Relaxed structures from a DFT study of Zn on Al's site in Ga3AlAs4 (P-43m)

They can include metastable forms and reference structures, such as a clean host or a free molecule. Learned potentials proposed many of the starting structures, and made any amorphous part.

A periodic cell (Ga3AlAs4), relaxed in r2SCAN:
{"group": "P-43m", "cell": {"a": 5.671}, "sites": [["Al", "1a", 0, 0, 0], ["As", "4e", 0.2498, 0.2498, 0.2498], ["Ga", "3c", 0, 0.5, 0.5]]}

A periodic cell (5 Al, 24 As, 18 Ga and 1 Zn atoms, charge -1), relaxed in r2SCAN:
48
Lattice="-5.6712 -5.6712 5.6712 -5.6712 5.6712 5.6712 -5.6712 0 -11.3425" pbc="T T T"
As -7.084 1.413 -7.103
Al -5.67 0.006 -5.682
Ga -8.519 2.84 -5.709
Ga -8.524 -2.846 -5.648
As -9.948 -4.27 -4.274
As -7.085 -1.404 -4.256
As -9.93 1.429 -4.256
Ga -11.319 -2.843 -2.852
Ga -5.671 -2.822 -2.83
Ga -8.513 0.009 -2.839
Ga -2.82 0.029 -2.827
Ga -11.378 2.84 -2.842
As -7.086 -4.25 -1.412
As -9.935 -1.4 -1.41
As -4.24 -1.412 -1.415
As -12.773 1.411 -1.412
As -7.085 1.424 -1.42
As -9.929 4.258 -1.428
Ga -8.508 -2.822 -0.002
Al -11.355 0.009 0.009
Al -5.661 0.007 -0.007
Zn -0.003 -0.003 0.002
Ga -8.509 2.845 -0.004
As -9.928 -4.25 1.411
As -12.775 -1.414 1.413
As -7.082 -1.403 1.411
As -9.928 1.425 1.419
As -4.24 1.411 1.409
As -7.088 4.253 1.424
Ga -11.346 -2.822 2.827
Ga -5.696 -2.846 2.849
Ga -14.195 0.032 2.822
Ga -8.503 0.008 2.839
Ga -2.825 -0.034 2.823
Ga -5.636 2.841 2.839
As -7.068 -4.272 4.271
As -9.932 -1.405 4.257
As -4.261 -1.42 4.259
As -7.083 1.428 4.253
As -4.278 4.273 4.272
Ga -8.491 -2.846 5.642
Al -11.346 0.006 5.683
Al -5.672 0.001 5.672
Ga -8.498 2.839 5.701
As -7.084 -1.42 7.082
As -9.929 1.412 7.1
As -7.069 4.27 7.068
Ga -8.52 -0.034 8.518

A periodic cell (11 Al, 48 As, 36 Ga and 1 Zn atoms, charge -1), relaxed in r2SCAN:
96
Lattice="5.6712 11.3425 5.6712 5.6712 5.6712 -11.3425 -5.6712 11.3425 -5.6712" pbc="T T T"
As 1.403 18.412 -15.608
Ga 2.823 17.037 -14.189
As 1.409 15.593 -12.774
As 4.256 18.433 -12.756
As 4.254 24.104 -12.753
Ga 2.827 14.18 -11.351
Al -0.004 17.006 -11.353
Al 5.668 17.016 -11.343
Ga 2.834 19.849 -11.339
Al 5.672 22.691 -11.339
As 4.257 9.909 -9.93
As 1.416 12.752 -9.93
As 7.083 12.755 -9.928
As -1.418 15.593 -9.926
As 4.257 15.589 -9.929
As 1.411 18.422 -9.928
As 4.256 21.267 -9.926
Ga 5.699 8.489 -8.518
Ga 2.841 11.329 -8.516
Ga -0.01 14.163 -8.506
Ga 5.68 14.18 -8.498
Ga 2.837 17.007 -8.51
Ga 5.674 19.848 -8.507
Ga 2.833 22.679 -8.503
Ga 5.635 25.524 -8.518
As 4.255 7.079 -7.103
As 1.415 9.921 -7.089
As 7.089 9.929 -7.084
As -1.431 12.75 -7.087
As 4.253 12.753 -7.091
As 1.41 15.592 -7.094
As 7.101 15.595 -7.083
As 4.257 18.422 -7.091
As 9.936 18.408 -7.075
As 1.41 21.263 -7.087
As 7.088 21.269 -7.091
As 4.246 24.092 -7.077
Ga 2.836 8.492 -5.68
Al -0.011 11.335 -5.675
Al 5.67 11.337 -5.669
Ga 2.832 14.173 -5.675
Al 0.002 17.009 -5.67
Al 5.679 17.007 -5.673
Ga 2.836 19.842 -5.675
Ga 8.519 19.827 -5.698
Al 5.67 22.675 -5.676
Ga -2.849 14.159 -5.643
Ga 8.518 14.182 -5.642
As 1.411 7.081 -4.255
As -1.433 9.924 -4.259
As 4.247 9.921 -4.259
As 7.08 12.749 -4.251
As 1.412 12.752 -4.259
As -1.414 15.598 -4.254
As 4.254 15.593 -4.26
As 9.935 15.602 -4.267
As 1.417 18.424 -4.259
As 7.1 18.417 -4.258
As 4.26 21.259 -4.263
Ga 2.824 5.658 -2.83
Ga -0.01 8.509 -2.844
Ga 5.666 8.502 -2.838
Ga 2.829 11.335 -2.833
Ga 0.002 14.178 -2.835
Ga 5.666 14.172 -2.835
Ga -2.831 17.017 -2.832
Ga 2.837 17.008 -2.838
Ga 8.514 16.974 -2.846
Ga 5.677 19.837 -2.848
Ga 0.019 19.853 -2.824
Ga 2.823 22.646 -2.826
As 1.41 4.236 -1.414
As -1.42 7.086 -1.419
As 4.251 7.08 -1.417
As 1.411 9.918 -1.411
As 4.249 12.751 -1.416
As 1.414 15.597 -1.413
As 7.078 15.588 -1.409
As 4.262 18.421 -1.424
As 1.402 21.269 -1.41
Al -0.003 5.66 -0.003
Ga 2.841 8.506 0.008
Al 5.668 11.338 0.007
Ga 2.835 14.178 0.003
Ga 8.494 14.167 0.008
Al 5.664 17.004 0
Ga 2.823 19.854 -0.035
Zn 0.002 22.67 0.001
As 4.255 9.925 1.425
As 7.083 12.746 1.429
As 1.412 12.757 1.412
As 4.251 15.597 1.419
As 1.412 18.445 1.413
Ga 2.846 11.366 2.847
Ga 5.643 14.154 2.849
Ga 2.825 17.018 2.826

A periodic cell (12 Al, 48 As and 36 Ga atoms), relaxed in r2SCAN:
96
Lattice="5.6712 11.3425 5.6712 5.6712 5.6712 -11.3425 -5.6712 11.3425 -5.6712" pbc="T T T"
Ga 0.001 14.178 -14.177
As 1.416 15.598 -12.758
Ga 2.837 8.507 -11.341
Al 0.001 11.343 -11.343
Ga 2.837 14.178 -11.341
Al 0.001 17.014 -11.343
Ga 2.837 19.849 -11.341
As 4.257 9.927 -9.926
As 1.416 12.758 -9.926
As -1.416 15.598 -9.929
As 4.257 15.598 -9.926
As 1.417 18.43 -9.926
As 4.257 21.269 -9.926
Ga 2.836 5.67 -8.506
Ga 5.673 8.507 -8.506
Ga -2.835 11.341 -8.506
Ga 2.836 11.341 -8.506
Ga -0.001 14.178 -8.509
Ga 5.672 14.178 -8.506
Ga 2.836 17.013 -8.506
Ga 5.673 19.849 -8.506
Ga 2.836 22.684 -8.506
As 4.254 7.088 -7.088
As 1.414 9.927 -7.088
As 7.087 9.926 -7.086
As -1.417 12.759 -7.088
As 4.255 12.759 -7.088
As 1.414 15.598 -7.088
As 7.087 15.597 -7.086
As 4.254 18.43 -7.088
As 1.414 21.269 -7.088
As 7.087 21.269 -7.086
As 4.254 24.101 -7.087
Al 0 5.672 -5.671
Ga -2.834 8.507 -5.67
Ga 2.834 8.506 -5.673
Al 0 11.343 -5.671
Al 5.672 11.343 -5.672
Ga -2.834 14.178 -5.67
Ga 2.834 14.178 -5.673
Ga 8.508 14.178 -5.67
Al -0.001 17.014 -5.671
Al 5.672 17.014 -5.672
Ga 2.834 19.849 -5.673
As 1.416 7.087 -4.255
As -1.415 9.927 -4.255
As 4.255 9.927 -4.258
As -4.255 12.759 -4.255
As 1.416 12.758 -4.254
As 7.088 12.758 -4.255
As -1.415 15.598 -4.255
As 4.255 15.598 -4.258
As 9.928 15.598 -4.255
As 1.416 18.429 -4.255
As 7.087 18.43 -4.255
As 4.255 21.269 -4.257
Ga 0.001 2.836 -2.834
Ga 2.837 5.67 -2.835
Ga 0.001 8.507 -2.834
Ga 5.67 8.507 -2.838
Ga -2.836 11.341 -2.837
Ga 2.836 11.341 -2.835
Ga 0.001 14.178 -2.834
Ga 5.67 14.178 -2.838
Ga 2.836 17.013 -2.835
Ga 0.001 19.849 -2.834
Ga 5.67 19.849 -2.838
As 1.417 4.256 -1.415
As -1.418 7.088 -1.417
As 4.254 7.088 -1.417
As 1.416 9.927 -1.415
As -1.418 12.759 -1.417
As 4.254 12.759 -1.417
As 1.416 15.598 -1.414
As 7.085 15.598 -1.417
As -1.418 18.43 -1.417
As 4.255 18.43 -1.417
As 1.416 21.269 -1.414
Al 0 0.001 -0.001
Al 0 5.672 -0.001
Ga 2.837 8.507 0.001
Al -0.001 11.343 -0.001
Al 5.671 11.343 0
Ga 2.837 14.178 0.002
Ga 8.505 14.178 -0.001
Al 0 17.015 -0.001
As 1.416 7.087 1.416
As 4.256 9.926 1.416
As 1.416 12.759 1.416
As 7.087 12.758 1.417
As 4.256 15.598 1.416
As 1.416 18.43 1.416
Ga 2.835 5.669 2.835
Ga 2.835 11.341 2.834
Ga 2.835 17.012 2.835
As 4.254 12.759 4.254

A periodic cell (Ga3AlAs4), relaxed in HSE06:
{"group": "P-43m", "cell": {"a": 5.671}, "sites": [["Al", "1a", 0, 0, 0], ["As", "4e", 0.2498, 0.2498, 0.2498], ["Ga", "3c", 0, 0.5, 0.5]]}

A periodic cell (5 Al, 24 As, 18 Ga and 1 Zn atoms, charge -1), relaxed in HSE06:
48
Lattice="-5.6712 -5.6712 5.6712 -5.6712 5.6712 5.6712 -5.6712 0 -11.3425" pbc="T T T"
As -7.086 1.411 -7.102
Al -5.671 0.007 -5.682
Ga -8.515 2.838 -5.704
Ga -8.522 -2.842 -5.649
As -9.932 -4.257 -4.257
As -7.083 -1.406 -4.258
As -9.929 1.426 -4.257
Ga -11.323 -2.841 -2.849
Ga -5.67 -2.823 -2.83
Ga -8.511 0.008 -2.842
Ga -2.825 0.028 -2.829
Ga -11.375 2.837 -2.841
As -7.086 -4.248 -1.411
As -9.931 -1.402 -1.414
As -4.244 -1.414 -1.415
As -12.77 1.412 -1.409
As -7.086 1.423 -1.419
As -9.929 4.253 -1.423
Ga -8.508 -2.822 -0.002
Al -11.354 0.005 0.006
Al -5.663 0.006 -0.006
Zn -0.002 0.001 0.001
Ga -8.508 2.846 -0.001
As -9.93 -4.248 1.409
As -12.773 -1.413 1.415
As -7.084 -1.402 1.41
As -9.93 1.424 1.417
As -4.245 1.413 1.408
As -7.087 4.255 1.423
Ga -11.346 -2.823 2.828
Ga -5.691 -2.84 2.845
Ga -14.192 0.027 2.828
Ga -8.504 0.009 2.838
Ga -2.827 -0.032 2.821
Ga -5.64 2.839 2.839
As -7.081 -4.256 4.254
As -9.932 -1.405 4.255
As -4.259 -1.416 4.259
As -7.086 1.426 4.255
As -4.264 4.258 4.261
Ga -8.494 -2.843 5.644
Al -11.347 0.006 5.681
Al -5.673 0 5.671
Ga -8.501 2.838 5.701
As -7.086 -1.418 7.082
As -9.93 1.411 7.098
As -7.08 4.256 7.08
Ga -8.517 -0.031 8.518

A periodic cell (5 Al, 24 As, 18 Ga and 1 Zn atoms, net moment 1 μB), relaxed in HSE06:
48
Lattice="-5.6712 -5.6712 5.6712 -5.6712 5.6712 5.6712 -5.6712 0 -11.3425" pbc="T T T"
As -7.079 -1.405 -9.922
Ga -8.489 -0.021 -8.509
As -7.079 1.419 -7.089
Ga -8.507 -2.823 -5.675
Al -11.341 0.012 -5.67
Al -5.66 0.01 -5.669
Ga -8.513 2.832 -5.697
As -9.923 -4.211 -4.253
As -9.925 1.433 -4.251
As -7.083 -1.398 -4.25
Ga -11.349 -2.825 -2.84
Ga -5.662 -2.819 -2.829
Ga -8.505 0.014 -2.835
Ga -2.813 0.012 -2.815
Ga -11.367 2.835 -2.837
As -7.098 -4.237 -1.424
As -15.593 -1.4 -1.404
As -9.925 -1.395 -1.412
As -4.241 -1.408 -1.405
As -12.771 1.418 -1.416
As -7.078 1.43 -1.411
As -9.93 4.257 -1.416
Ga -8.505 -2.817 0.001
Al -11.354 0.013 0.003
Al -5.654 0.016 0.002
Ga -8.503 2.845 0.004
As -9.915 -4.238 1.423
As -12.763 -1.413 1.408
As -7.083 -1.39 1.412
As -9.93 1.43 1.415
As -4.234 1.421 1.418
As -7.078 4.262 1.428
Ga -11.343 -2.823 2.834
Ga -5.674 -2.821 2.839
Ga -14.195 -0.005 2.819
Ga -8.505 0.014 2.837
Ga -5.64 2.837 2.844
As -7.072 -4.212 4.267
As -9.933 -1.393 4.254
As -4.257 -1.396 4.258
As -7.084 1.436 4.257
Ga -8.503 -2.823 5.662
Al -11.35 0.011 5.676
Ga -8.494 2.836 5.704
Zn -5.682 5.648 5.664
As -7.087 -1.396 7.083
As -9.935 1.42 7.096
Ga -8.518 -0.02 8.515

A periodic cell (6 Al, 24 As and 18 Ga atoms), relaxed in DD-RSH-CAM:
48
Lattice="-5.6712 -5.6712 5.6712 -5.6712 5.6712 5.6712 -5.6712 0 -11.3425" pbc="T T T"
As -7.083 1.412 -7.084
Ga -8.507 -2.836 -5.672
Al -5.672 0.001 -5.671
Ga -8.507 2.835 -5.672
As -9.93 -4.259 -4.258
As -7.083 -1.413 -4.259
As -9.93 1.412 -4.258
As -4.258 1.412 -4.258
Ga -11.342 -2.836 -2.836
Ga -5.671 -2.836 -2.836
Ga -8.507 -0.001 -2.836
Ga -2.836 -0.001 -2.836
Ga -11.342 2.836 -2.836
Ga -5.671 2.836 -2.836
As -9.931 -1.412 -1.411
As -4.259 -1.412 -1.411
As -12.755 1.412 -1.413
As -7.083 1.412 -1.413
As -9.931 4.259 -1.411
Ga -8.507 -2.836 -0.001
Al -11.343 0.001 0.001
Al -5.672 0.001 0.001
Al -0.001 0.001 0.001
Ga -8.507 2.835 0
As -12.754 -1.413 1.412
As -7.083 -1.413 1.412
As -1.412 -1.413 1.412
As -9.93 1.412 1.413
As -4.258 1.412 1.413
As -7.083 4.259 1.412
Ga -5.671 -2.835 2.835
Ga -14.178 -0.001 2.835
Ga -8.507 -0.001 2.835
Ga -2.836 -0.001 2.835
Ga -5.671 2.836 2.835
As -7.083 -4.259 4.258
As -9.931 -1.412 4.26
As -4.259 -1.412 4.26
As -12.755 1.412 4.258
As -7.083 1.412 4.258
As -4.259 4.259 4.26
Ga -8.507 -2.836 5.671
Al -11.343 0.001 5.672
Al -5.672 0.001 5.672
Ga -8.507 2.835 5.671
As -7.083 -1.413 7.083
As -9.93 1.412 7.084
Ga -8.507 -0.001 8.507

A periodic cell (5 Al, 24 As, 18 Ga and 1 Zn atoms, charge -1), relaxed in DD-RSH-CAM:
48
Lattice="-5.6712 -5.6712 5.6712 -5.6712 5.6712 5.6712 -5.6712 0 -11.3425" pbc="T T T"
As -7.082 1.407 -7.1
Al -5.669 0.006 -5.684
Ga -8.511 2.835 -5.705
Ga -8.518 -2.838 -5.649
As -9.924 -4.249 -4.25
As -7.077 -1.401 -4.26
As -9.93 1.424 -4.259
Ga -11.322 -2.837 -2.845
Ga -5.67 -2.823 -2.831
Ga -8.51 0.008 -2.841
Ga -2.829 0.028 -2.833
Ga -11.375 2.834 -2.837
As -7.081 -4.25 -1.406
As -9.933 -1.397 -1.408
As -4.246 -1.412 -1.415
As -12.769 1.408 -1.404
As -7.084 1.421 -1.417
As -9.93 4.254 -1.421
Ga -8.508 -2.822 -0.002
Al -11.354 0.005 0.009
Al -5.662 0.007 -0.009
Zn -0.002 0.003 0.001
Ga -8.508 2.845 -0.001
As -9.934 -4.25 1.404
As -12.771 -1.412 1.414
As -7.083 -1.397 1.405
As -9.932 1.421 1.415
As -4.246 1.409 1.403
As -7.086 4.255 1.421
Ga -11.346 -2.823 2.828
Ga -5.692 -2.836 2.841
Ga -14.188 0.027 2.832
Ga -8.504 0.009 2.837
Ga -2.831 -0.032 2.824
Ga -5.64 2.835 2.835
As -7.088 -4.249 4.247
As -9.938 -1.4 4.256
As -4.263 -1.414 4.263
As -7.084 1.424 4.257
As -4.258 4.251 4.255
Ga -8.498 -2.839 5.643
Al -11.348 0.005 5.683
Al -5.673 0.002 5.671
Ga -8.505 2.835 5.7
As -7.081 -1.416 7.077
As -9.934 1.407 7.097
As -7.086 4.248 7.086
Ga -8.514 -0.032 8.515

A periodic cell (5 Al, 24 As, 18 Ga and 1 Zn atoms, net moment 1 μB), relaxed in DD-RSH-CAM:
48
Lattice="-5.6712 -5.6712 5.6712 -5.6712 5.6712 5.6712 -5.6712 0 -11.3425" pbc="T T T"
As -7.085 -1.411 -9.917
Ga -8.492 -0.022 -8.506
As -7.074 1.415 -7.088
Ga -8.503 -2.82 -5.672
Al -11.341 0.013 -5.67
Al -5.658 0.01 -5.671
Ga -8.51 2.829 -5.699
As -7.076 -1.393 -4.252
As -9.927 1.431 -4.253
As -9.916 -4.206 -4.246
Ga -11.345 -2.821 -2.837
Ga -5.662 -2.82 -2.829
Ga -8.505 0.013 -2.835
Ga -2.818 0.012 -2.82
Ga -11.367 2.832 -2.833
As -7.092 -4.239 -1.418
As -15.589 -1.406 -1.41
As -9.928 -1.389 -1.406
As -4.243 -1.407 -1.403
As -12.77 1.414 -1.411
As -7.076 1.428 -1.409
As -9.931 4.259 -1.415
Ga -8.505 -2.817 0.001
Al -11.355 0.013 0.006
Al -5.653 0.015 -0.001
Ga -8.503 2.843 0.004
As -9.92 -4.239 1.417
As -12.762 -1.411 1.407
As -7.081 -1.384 1.406
As -9.933 1.428 1.413
As -4.235 1.417 1.413
As -7.077 4.263 1.426
Ga -11.343 -2.824 2.833
Ga -5.676 -2.818 2.835
Ga -14.191 -0.003 2.823
Ga -8.505 0.014 2.837
Ga -5.639 2.832 2.84
As -7.081 -4.207 4.258
As -9.938 -1.388 4.255
As -4.261 -1.395 4.262
As -7.082 1.434 4.259
Ga -8.507 -2.82 5.66
Al -11.351 0.01 5.679
Ga -8.498 2.833 5.704
Zn -5.681 5.653 5.666
As -7.083 -1.394 7.079
As -9.939 1.416 7.095
Ga -8.515 -0.021 8.512
